Relaxed surfaces of Be2GeSiP4 (I-4)

Miller indices refer to the conventional cell with roughly a = 5.2 Å, c = 10.3 Å. A slab's termination, or an adsorbate's site, needn't be the most stable one. Unless it was free, the lattice is the bulk crystal's, which may come from another functional.

A (110) slab (6 Be, 3 Ge, 12 P and 3 Si atoms), relaxed in r2SCAN+rVV10 with the first 8 atoms held:
24
Lattice="6.2932 0 0 -2.094 5.9346 0 0 0 23.1315" pbc="T T F"
P 3.139 2.171 10.585
Be 3.147 0 10.68
Si -1.047 2.967 10.68
P -0.997 5.219 10.774
P 2.136 5.284 12.448
Be 0 0 12.497
P -0.073 2.162 12.547
Ge 2.1 2.967 12.497
P 3.106 2.316 6.845
P -1.1 5.215 6.881
Si 2.897 0.275 7.446
Be 4.982 3.124 7.424
Ge 6.281 0.001 8.844
P 0.053 2.315 8.821
Be 2.132 2.912 8.781
P 2.041 5.081 8.891
P -1.028 5.092 14.242
Si 1.058 5.927 14.338
P 3.208 2.245 14.409
Be -1.023 2.917 14.384
Be 1.823 3.114 15.745
Ge 6.076 0.291 15.751
P 1.981 5.206 16.24
P -0.064 2.405 16.348

A (100) slab (8 Be, 4 Ge, 16 P and 4 Si atoms), relaxed in r2SCAN+rVV10:
32
Lattice="5.1406 0 0 0 10.2744 0 0 0 24.385" pbc="T T F"
P 1.932 1.613 7.03
P 3.512 3.267 7.084
Ge 2.997 10.11 8.346
Si 0.099 2.436 8.354
Be 2.851 4.714 8.503
Be 4.609 8.348 8.704
P 3.749 6.491 9.418
P 1.315 3.863 9.596
P 1.234 9.1 9.596
P 4.007 1.28 9.853
Be 2.633 2.586 10.884
Ge 5.102 5.201 10.883
Si 2.471 7.727 10.878
Be 0.073 0.007 10.991
P 1.323 1.346 12.104
P 3.766 3.833 12.232
P 3.945 8.97 12.153
P 1.247 6.483 12.281
Be 2.497 5.144 13.394
Ge 2.609 0.064 13.502
Si 0.1 2.59 13.507
Be 5.078 7.723 13.501
P 3.703 6.417 14.532
P 1.337 3.963 14.789
P 1.255 9.001 14.789
P 3.962 1.354 14.967
Be 3.102 3.211 15.681
Be 4.86 9.851 15.882
Ge 4.714 4.973 16.039
Si 2.472 7.573 16.031
P 4.199 8.404 17.301
P 0.638 6.75 17.355

A (102) slab (12 Be, 6 Ge, 24 P and 6 Si atoms), relaxed in r2SCAN+rVV10 with the first 16 atoms held:
48
Lattice="5.1406 0 0 0 14.5351 0 0 0 23.1284" pbc="T T F"
P 1.253 0.088 10.584
Be 2.57 1.816 10.639
P 1.387 3.638 10.599
Be 2.57 5.449 10.639
Si 2.57 9.083 10.639
P 1.183 10.86 10.644
Ge 2.57 12.717 10.639
P 1.317 7.211 10.728
P 3.824 5.537 12.401
P 3.957 9.087 12.416
P 3.754 1.775 12.461
Ge 0 3.631 12.455
Be 0 7.265 12.455
Be 0 10.899 12.455
P 3.887 12.661 12.545
Si 0 14.533 12.455
P 1.278 7.274 6.8
P 1.156 10.855 6.833
P 1.145 14.458 6.824
P 1.146 3.697 6.857
Ge 2.26 1.798 7.43
Be 2.261 5.5 7.365
Be 2.242 9.074 7.355
Si 2.216 12.6 7.412
Ge 0.072 7.285 8.722
Si 0.007 3.676 8.804
P 3.781 5.439 8.826
P 3.842 9.183 8.762
Be 0.026 10.896 8.776
P 3.976 12.716 8.769
Be 0.008 14.525 8.79
P 3.948 1.756 8.93
P 1.397 0.011 14.24
P 1.316 10.993 14.204
Be 2.611 1.818 14.331
P 1.199 7.187 14.276
Ge 2.571 9.03 14.291
Be 2.57 12.733 14.291
P 1.339 3.569 14.379
Si 2.639 5.432 14.364
Si 4.812 10.91 15.646
Ge 4.778 0.109 15.722
Be 4.816 3.659 15.722
Be 4.835 7.215 15.734
P 3.797 5.451 16.217
P 3.691 1.924 16.302
P 3.819 9.063 16.277
P 3.69 12.688 16.268

A (121) slab (10 Be, 5 Ge, 20 P and 5 Si atoms), relaxed in r2SCAN+rVV10 with the first 15 atoms held:
40
Lattice="6.2932 0 0 0.0056 9.6154 0 0 0 24.9067" pbc="T T F"
P 4.163 4.742 10.465
Be 2.1 4.121 10.665
P 3.16 8.328 11.013
Si 1.053 7.555 11.226
P 2.173 2.101 11.437
Ge 6.293 1.374 11.787
P 1.003 5.435 11.99
Be 5.246 4.808 12.348
P 6.263 8.864 12.709
Be 4.199 8.242 12.909
P 5.254 2.834 13.256
Si 3.147 2.061 13.47
P 4.272 6.222 13.68
Ge 2.1 5.495 14.031
P 3.102 9.556 14.233
P 3.986 4.064 7.055
P 3.315 6.214 7.349
Ge 2.267 2.699 7.785
P 2.233 0.5 7.937
Be 1.38 6.137 8.217
Be 0.331 0.118 8.727
P 0.907 4.195 8.758
Si 5.123 3.463 8.971
P 0.124 7.62 9.144
Ge 4.185 6.812 9.47
P 5.155 1.311 9.678
Be 3.101 0.675 10.045
Be 1.054 8.934 14.582
P 2.029 3.373 14.936
Be 6.23 2.845 15.231
P 0.953 6.913 15.444
Si 5.145 6.061 15.776
P 0.045 0.807 15.888
Ge 4.263 9.52 16.32
Be 3.438 3.203 16.523
P 5.305 4.09 16.725
Be 2.164 7.533 17.021
Si 1.535 0.065 17.32
P 4.225 7.436 17.302
P 3.186 1.428 17.722

A (110) slab (10 Be, 5 Ge, 20 P and 5 Si atoms), relaxed in r2SCAN+rVV10 with the first 16 atoms held:
40
Lattice="6.2932 0 0 -2.094 5.9346 0 0 0 30.4014" pbc="T T F"
P 2.136 5.284 12.448
Be 0 0 12.497
P -0.073 2.162 12.547
Ge 2.1 2.967 12.497
P -1.054 5.138 14.22
Si 3.147 0 14.314
Be -1.047 2.967 14.314
P 3.196 2.252 14.409
Ge 0 0 16.132
P 0.036 2.317 16.082
Be 2.1 2.967 16.132
P 2.027 5.13 16.181
Be 3.147 0 17.949
P 3.139 2.171 17.855
Si -1.047 2.967 17.949
P -0.997 5.219 18.044
P 3.109 2.317 6.838
P -1.105 5.219 6.872
Si 2.891 0.278 7.442
Be 4.98 3.129 7.427
Ge 6.276 0.008 8.836
P 0.051 2.322 8.827
Be 2.13 2.917 8.771
P 2.035 5.085 8.891
P 3.14 2.177 10.569
Si -1.045 2.976 10.692
Be 1.043 5.932 10.689
P -1.011 5.229 10.769
P 2.123 5.297 19.717
P -0.072 2.169 19.829
Ge 2.103 2.98 19.758
Be 4.19 5.932 19.76
P -1.034 5.096 21.511
Si 3.146 0.001 21.611
P 3.205 2.254 21.676
Be -1.025 2.922 21.66
Ge 6.069 0.295 23.021
Be 1.823 3.124 23.013
P 1.974 5.215 23.514
P -0.06 2.407 23.623

A (116) slab (14 Be, 7 Ge, 28 P and 7 Si atoms), relaxed in r2SCAN+rVV10 with the first 24 atoms held:
56
Lattice="7.2699 0 0 0 12.0544 0 0 0 23.6442" pbc="T T F"
Be 0 4.379 10.048
Ge 3.635 4.379 10.048
Be 1.817 10.406 10.048
Si 5.452 10.406 10.048
P 1.912 0.488 10.435
P 5.358 0.577 10.392
P 3.684 6.666 10.417
P 7.22 6.495 10.498
Ge 0 1.09 11.597
Be 3.635 1.09 11.597
Si 1.817 7.117 11.597
Be 5.452 7.117 11.597
P 1.723 9.343 11.942
P 3.585 3.207 12.047
P 0.05 3.378 11.966
P 5.547 9.254 11.984
Be 1.817 3.829 13.146
Si 5.452 3.829 13.146
Be 0 9.856 13.146
Ge 3.635 9.856 13.146
P 3.684 0.089 13.515
P 1.912 5.966 13.533
P 5.358 6.055 13.491
P 7.22 11.973 13.596
P 7.244 1.251 7.145
P 1.919 7.226 7.101
P 3.612 1.32 7.187
P 5.418 7.252 7.178
Ge 4.449 11.317 7.319
Be 2.392 5.257 7.422
Si 4.654 5.257 7.4
Be 6.762 11.349 7.441
Si 1.746 1.57 8.413
Be 5.495 1.631 8.388
Ge 0.091 7.573 8.389
Be 3.589 7.666 8.39
P 1.714 3.824 8.861
P 5.56 3.794 8.868
P 3.581 9.825 8.923
P 0.06 9.9 8.894
Be 5.399 0.43 14.696
Be 3.693 6.432 14.708
Si 1.876 0.499 14.77
Ge 7.209 6.512 14.779
P 5.556 2.542 15.055
P 1.727 2.806 15.145
P 3.539 8.526 15.147
P 0.002 8.889 15.181
Ge 3.743 3.62 15.911
Be 7.161 3.579 15.906
Be 1.889 9.618 15.888
Si 5.284 9.647 15.872
P 2.439 11.472 16.702
P 4.714 11.571 16.674
P 6.632 5.415 16.798
P 4.385 5.578 16.767

A (114) slab (10 Be, 5 Ge, 20 P and 5 Si atoms), relaxed in r2SCAN+rVV10 with the first 16 atoms held:
40
Lattice="7.2699 0 0 3.635 8.9019 0 0 0 23.3832" pbc="T T F"
Si 1.817 2.967 10.131
Be 5.452 2.967 10.131
P 5.547 5.138 10.14
P 8.993 5.219 10.083
P 3.684 8.25 11.145
Ge 3.635 5.933 11.18
Be 7.27 5.933 11.18
P 7.22 8.096 11.255
P 1.912 2.169 12.238
P 5.358 2.25 12.181
Be 5.452 8.9 12.229
Si 9.087 8.9 12.229
P 7.319 5.281 13.243
Be 3.635 2.965 13.278
Ge 7.27 2.965 13.278
P 3.585 5.127 13.352
P 3.656 5.379 6.755
P 7.254 5.505 6.816
Ge 8.102 3.508 7.29
Be 3.122 3.52 7.391
P 5.408 8.197 7.852
Si 5.391 5.944 8.007
Be 9.182 5.898 7.962
P 9.282 7.964 8.47
Be 0.14 0.107 8.958
Ge 7.237 8.876 9.018
P 3.704 2.319 9.055
P 7.215 2.265 9.092
Be 9.04 5.942 14.329
P 5.503 8.164 14.288
Si 5.505 5.913 14.369
P 9.096 8.122 14.356
Be 0.042 0.009 14.907
P 3.646 2.362 15.429
P 7.196 2.033 15.49
Ge 7.269 8.805 15.797
Si 1.702 3.284 15.946
Be 5.513 3.24 15.981
P 8.346 5.299 16.43
P 6.079 5.194 16.469

A (211) slab (10 Be, 5 Ge, 20 P and 5 Si atoms), relaxed in r2SCAN+rVV10 with the first 15 atoms held:
40
Lattice="6.2932 0 0 -0.0056 9.6154 0 0 0 24.9451" pbc="T T F"
P 2.13 1.957 10.607
Si 3.141 7.554 10.876
P 1.034 8.256 11.265
Ge 2.094 4.12 11.437
P 6.215 4.884 11.695
Be 1.047 0.686 11.998
P 5.29 1.384 12.181
Be 6.288 6.867 12.559
P 4.224 7.451 12.85
Si 5.241 3.433 13.12
P 3.134 4.134 13.508
Ge 4.188 9.614 13.68
P 2.021 0.763 13.939
Be 3.141 6.18 14.241
P 1.091 6.878 14.424
Ge 4.427 3.529 6.907
P 2.061 3.474 7.124
P 0.949 0.077 7.542
P 6.168 6.065 8.137
Be 2.796 9.248 8.149
Be 1.756 5.211 8.322
Si 1.079 2.113 8.595
P 5.237 2.733 8.982
Ge 0.086 8.119 9.09
P 4.239 9.006 9.554
Be 5.289 4.824 9.693
P 3.205 5.515 9.917
Be 4.192 1.432 10.315
Be 2.141 2.729 14.871
P 0.065 3.318 15.14
Si 1.047 8.871 15.44
P 5.193 0.056 15.821
Ge 0.112 5.502 15.914
Be 4.902 2.182 16.179
P 4.287 6.277 16.173
Be 3.88 8.232 16.697
P 3.01 2.679 16.99
Si 2.967 4.819 17.082
P 1.926 8.311 17.49
P 1.321 6.131 17.859

A (123) slab (24 Be, 12 Ge, 48 P and 12 Si atoms), relaxed in r2SCAN+rVV10 with the first 36 atoms held:
96
Lattice="11.4948 0 0 2.299 12.3746 0 0 0 25.3527" pbc="T T F"
Ge 10.345 4.485 10.768
Ge 11.495 10.672 10.768
P 0.649 3.035 10.956
P 1.798 9.222 10.956
Si 8.046 1.711 11.245
Si 9.196 7.899 11.245
P 9.847 0.386 11.531
P 10.997 6.573 11.531
Be 6.897 5.125 11.722
Be 8.046 11.313 11.722
P 8.547 3.761 12.038
P 9.697 9.949 12.038
Be 4.598 2.352 12.199
Be 5.747 8.539 12.199
P 6.245 0.944 12.363
P 7.395 7.131 12.363
Ge 3.448 5.766 12.676
Ge 4.598 11.953 12.676
P 5.247 4.316 12.865
P 6.396 10.504 12.865
Si 1.149 2.993 13.154
Si 2.299 9.18 13.154
P 2.951 1.667 13.44
P 4.1 7.855 13.44
Be 10.345 0.219 13.631
Be 11.495 6.407 13.631
P 1.65 5.043 13.947
P 2.8 11.23 13.947
Be 9.196 3.633 14.108
Be 10.345 9.821 14.108
P 10.843 2.225 14.272
P 11.993 8.413 14.272
Ge 6.897 0.86 14.585
Ge 8.046 7.047 14.585
P 9.845 5.598 14.773
P 10.994 11.785 14.773
Ge 2.464 8.051 6.529
P 3.714 6.076 7.222
P 1.768 0.223 7.339
P 2.239 4.397 7.587
P 3.219 10.451 7.722
Si 12.805 11.469 7.846
Si 11.916 5.48 7.972
P 12.158 7.626 8.091
P 11.261 1.096 8.179
Be 9.613 2.513 8.303
Be 10.429 8.712 8.324
Ge 5.666 3.195 8.357
P 9.867 4.619 8.43
Ge 6.722 9.375 8.381
P 10.791 10.78 8.477
Be 8.168 5.96 8.804
Be 9.242 12.247 8.796
P 7.666 1.843 9.004
P 8.618 7.997 9.051
Si 3.281 0.438 9.315
Si 4.582 6.555 9.33
P 7.398 11.438 9.483
P 6.365 5.177 9.568
Be 2.367 3.848 9.831
Be 3.503 10.003 9.905
P 4.008 2.456 10.016
P 5.143 8.624 10.049
Be 12.666 7.26 10.312
Be 11.525 1.041 10.395
P 2.805 5.842 10.497
P 3.913 11.996 10.544
Si 5.606 4.196 15.096
Si 6.822 10.454 15.095
P 7.505 2.963 15.33
P 8.653 9.14 15.358
Be 3.431 1.583 15.638
Be 4.585 7.771 15.651
P 5.064 0.142 15.835
P 6.195 6.299 15.798
Be 3.457 11.063 15.854
Be 2.355 4.786 16.084
P 5.11 9.744 16.337
P 4.03 3.486 16.413
P 2.884 6.808 16.357
P 1.755 0.638 16.61
Ge 11.465 2.134 16.569
Ge 12.643 8.268 16.558
Si 10.378 5.525 17.003
Si 11.508 11.799 17.016
P 13.336 10.435 17.146
Be 8.459 2.981 17.25
P 12.171 4.201 17.291
Be 7.36 5.589 17.325
Be 9.661 9.14 17.251
Be 8.58 11.8 17.322
P 9.728 1.402 17.902
P 10.908 7.542 17.886
Ge 4.041 11.146 18.182
P 8.787 4.752 18.394
P 9.981 10.916 18.395

A (112) slab (8 Be, 4 Ge, 16 P and 4 Si atoms), relaxed in r2SCAN+rVV10 with the first 16 atoms held:
32
Lattice="6.2932 0 0 0 7.2699 0 0 0 23.6068" pbc="T T F"
P 2.173 3.585 9.917
P 5.254 5.547 9.926
P 5.196 1.723 10.007
P 2.063 0.05 10.072
Be 0 0 10.722
Be 3.147 1.817 10.722
Ge 0 3.635 10.722
Si 3.147 5.452 10.722
P 3.154 1.912 12.893
P 0.073 7.22 12.885
P 6.257 3.684 13.039
P 3.097 5.358 12.974
Ge 4.194 0 13.69
Si 1.047 1.817 13.69
Be 4.194 3.635 13.69
Be 1.047 5.452 13.69
P 1.02 1.836 6.822
P 4.263 7.232 6.838
P 4.163 3.66 7.398
P 0.999 5.305 7.439
Be 2.082 3.506 7.639
Ge 2.13 0.02 7.708
Si 5.274 1.748 7.729
Be 5.215 5.49 7.69
P 4.156 3.56 15.908
P 1.085 5.375 15.908
P 1.049 1.75 15.951
P 4.16 7.253 16.067
Be 5.26 1.797 16.202
Be 2.042 7.19 16.203
Si 5.268 5.368 16.541
Ge 2.091 3.572 17.157

A (113) slab (18 Be, 9 Ge, 36 P and 9 Si atoms), relaxed in r2SCAN+rVV10 with the first 27 atoms held:
72
Lattice="7.2699 0 0 3.635 14.9827 0 0 0 24.8527" pbc="T T F"
Si 1.817 3.084 10.425
Be 5.452 3.084 10.425
P 3.684 8.458 10.689
P 7.22 8.32 10.819
Ge 3.635 6.169 11.048
Be 7.27 6.169 11.048
P 8.993 11.476 11.308
P 5.547 11.404 11.376
Be 5.452 9.253 11.671
Si 9.087 9.253 11.671
P 3.684 14.626 11.935
P 7.22 14.488 12.065
Ge 3.635 12.337 12.294
Be 7.27 12.337 12.294
P 1.912 2.589 12.622
P 5.358 2.662 12.554
Be 1.817 0.439 12.917
Si 5.452 0.439 12.917
P 7.319 5.812 13.182
P 3.585 5.674 13.311
Be 3.635 3.523 13.54
Ge 7.27 3.523 13.54
P 5.358 8.83 13.8
P 9.182 8.758 13.868
Be 1.817 6.607 14.164
Si 5.452 6.607 14.164
P 7.319 11.98 14.428
P 3.633 4.953 6.784
P 7.221 5.075 6.781
Ge 0.807 3.173 7.541
P 5.376 7.928 7.472
Be 3.104 3.198 7.65
Be 1.858 5.644 7.84
Si 5.377 5.725 7.908
P 1.91 7.745 8.062
P 7.271 11.117 8.074
Be 3.701 8.802 8.455
Ge 7.194 8.851 8.506
P 3.555 10.89 8.632
P 5.366 14.102 8.659
Be 9.013 11.902 9.092
Si 5.479 11.914 9.155
P 9.219 13.998 9.157
P 7.217 2.213 9.523
P 3.694 2.264 9.47
Be 0.091 0.029 9.724
Ge 7.216 14.912 9.737
P 5.543 5.229 10.137
P 1.721 5.311 10.087
P 3.601 11.857 14.632
Ge 7.262 9.707 14.727
Be 3.634 9.711 14.797
P 1.884 0.01 15.09
P 9.148 14.946 15.138
Be 9.057 12.791 15.423
Si 5.517 12.784 15.481
Be 7.343 0.878 15.61
P 3.719 3.012 15.75
P 7.261 3.015 15.888
Be 5.45 4.098 16.233
Si 1.906 4.066 16.298
P 1.898 6.24 16.372
P 5.466 6.186 16.397
Ge 3.687 0.714 16.512
Be 7.317 7.033 16.804
P 3.665 9.402 17.01
P 7.208 9.106 17.071
Be 5.529 10.357 17.428
Si 8.985 10.393 17.39
P 8.362 12.451 17.607
P 6.101 12.352 17.661
Ge 3.678 7.058 17.804

A (305) slab (16 Be, 8 Ge, 32 P and 8 Si atoms), relaxed in r2SCAN+rVV10 with the first 24 atoms held:
64
Lattice="5.1406 0 0 -2.5703 20.0669 0 0 0 24.3263" pbc="T T F"
P 1.317 7.354 10.397
Be 2.57 5.592 10.467
P 1.387 3.784 10.592
Be 2.57 1.973 10.796
P 1.253 0.247 10.898
Ge 0 18.421 11.125
P -1.387 16.572 11.299
Si 0 14.802 11.454
P -1.253 12.946 11.713
Be 0 11.183 11.783
P -1.183 9.375 11.908
Be 0 7.564 12.112
P 3.824 5.839 12.214
Ge 0 3.945 12.441
P 3.754 2.097 12.615
Si 0 0.327 12.77
P 1.317 18.538 13.029
Be 2.57 16.775 13.099
P 1.387 14.967 13.224
Be 2.57 13.156 13.428
P 1.253 11.43 13.53
Ge 2.57 9.537 13.757
P 1.183 7.689 13.931
Si 2.57 5.918 14.086
P 1.145 3.496 6.884
P -1.442 19.794 7.185
P -1.414 16.206 7.518
Ge 2.192 1.688 7.623
P -1.297 12.655 7.802
Si -0.371 18.014 7.931
P 3.685 9.122 8.194
Be -0.334 14.495 8.196
P 3.657 5.357 8.465
Be -0.331 10.939 8.541
Si 0.016 3.676 8.769
Ge -0.368 7.238 8.881
Be 5.122 0 9.121
P 3.918 1.776 9.112
P 1.4 18.248 9.267
Be 2.593 16.44 9.426
P 1.272 14.731 9.586
Ge 2.633 12.834 9.704
P 1.201 11.011 9.997
Si 2.545 9.234 10.118
P 1.311 4.061 14.361
P 1.403 0.508 14.547
Be 2.616 2.322 14.468
P -1.254 17.044 14.828
Be 0.016 18.778 14.761
Ge 0.009 15.111 15.095
P -1.373 13.262 15.252
Be -0.304 7.667 15.419
Si 0.083 11.536 15.452
Be -0.366 4.257 15.675
P -1.181 9.647 15.679
Ge 4.792 0.743 16.015
P 3.688 6.052 15.994
Si 2.253 17.111 16.279
P 3.681 2.586 16.436
Be 2.251 13.457 16.7
Be 2.536 10.578 16.801
P 1.127 18.919 16.75
P 1.25 15.321 17.074
P 1.096 11.796 17.425

A (305) slab (32 Be, 16 Ge, 64 P and 16 Si atoms), relaxed in r2SCAN+rVV10 with the first 48 atoms held:
128
Lattice="10.2813 0 0 -2.5703 20.0669 0 0 0 24.4282" pbc="T T F"
P -1.387 13.28 10.289
P 3.754 13.28 10.289
Si 0 11.51 10.445
Si 5.141 11.51 10.445
P 3.887 9.654 10.703
P 9.028 9.654 10.703
Be 0 7.891 10.774
Be 5.141 7.891 10.774
P 3.957 6.083 10.898
P 9.098 6.083 10.898
Be 0 4.272 11.103
Be 5.141 4.272 11.103
P 3.824 2.546 11.204
P 8.964 2.546 11.204
Ge 0 0.653 11.432
Ge 5.141 0.653 11.432
P 1.183 18.872 11.605
P 6.324 18.872 11.605
Si 2.57 17.101 11.761
Si 7.711 17.101 11.761
P 1.317 15.245 12.019
P 6.458 15.245 12.019
Be 2.57 13.482 12.09
Be 7.711 13.482 12.09
P 1.387 11.675 12.214
P 6.528 11.675 12.214
Be 2.57 9.864 12.419
Be 7.711 9.864 12.419
P 1.253 8.138 12.52
P 6.394 8.138 12.52
Ge 2.57 6.245 12.748
Ge 7.711 6.245 12.748
P 1.183 4.396 12.921
P 6.324 4.396 12.921
Si 2.57 2.626 13.077
Si 7.711 2.626 13.077
P 1.317 0.77 13.335
P 6.458 0.77 13.335
Be 0 19.074 13.406
Be 5.141 19.074 13.406
P -1.183 17.266 13.53
P 3.957 17.266 13.53
Be 0 15.455 13.735
Be 5.141 15.455 13.735
P -1.317 13.73 13.836
P 3.824 13.73 13.836
Ge 0 11.836 14.064
Ge 5.141 11.836 14.064
P 3.698 5.899 7.217
P 8.929 6.009 7.175
P -0.551 9.966 7.233
P 3.723 2.096 7.471
P 8.86 2.147 7.466
Be -0.193 7.846 7.645
P 1.152 18.554 7.808
P 6.282 18.605 7.805
Ge 4.849 4.03 7.886
Ge -0.29 4.084 7.872
Be 4.617 7.734 7.858
P 1.228 14.961 8.077
P 6.402 15.046 8.105
Si 4.788 0.28 8.223
Si 9.921 0.326 8.219
P 1.151 11.069 8.446
P 6.255 11.495 8.47
Be 2.222 16.795 8.487
Be 7.364 16.874 8.509
Ge 2.902 9.323 8.621
Be 2.213 13.221 8.71
Ge 7.849 9.843 8.756
Be 7.358 13.297 8.8
P 6.438 7.89 8.898
Si 7.723 6.056 9.086
P 1.287 7.703 9.074
Si 2.551 5.909 9.157
Be 2.582 2.274 9.426
Be 7.72 2.335 9.421
P 1.365 4.026 9.409
P 6.534 4.136 9.38
P 1.404 0.486 9.566
P 6.546 0.519 9.565
Be 0.021 18.737 9.74
Be 5.152 18.759 9.741
P -1.296 17.034 9.887
P 3.823 17.044 9.878
Ge 0.048 15.112 10.023
Ge 5.18 15.141 10.005
P 3.687 10.036 14.301
P 8.922 9.965 14.27
Si 0.06 8.215 14.489
Si 5.148 8.247 14.496
P 9.053 6.34 14.669
P 3.888 6.367 14.671
Be 0.034 4.585 14.785
Be 5.167 4.621 14.781
P 3.96 2.812 14.856
P 9.108 2.761 14.857
Be -0.004 0.952 15.072
Be 5.141 1.023 15.068
P 1.291 19.378 15.138
P 6.466 19.25 15.159
Ge 7.704 17.284 15.423
Ge 2.542 17.462 15.352
P 1.259 15.603 15.463
Be 7.379 10.057 15.72
Si 7.869 13.527 15.748
P 6.43 15.359 15.654
Be 2.148 10.159 15.847
Si 2.841 14.057 15.84
Be 7.367 6.503 15.977
Be 2.233 6.562 16.016
P 6.372 11.902 16.073
P 1.187 12.339 16.12
Ge 2.196 2.987 16.332
Ge 7.345 2.961 16.327
P 6.348 8.32 16.317
P 1.174 8.378 16.376
Si -0.326 19.284 16.61
Si 4.818 19.268 16.59
P 6.255 4.824 16.735
P 1.109 4.856 16.741
Be 4.576 15.512 16.662
Be -0.195 15.543 16.915
P 6.265 1.04 17.044
P 1.11 1.054 17.049
P -0.609 13.435 17.258
P 3.812 17.445 17.309
P -1.265 17.427 17.37
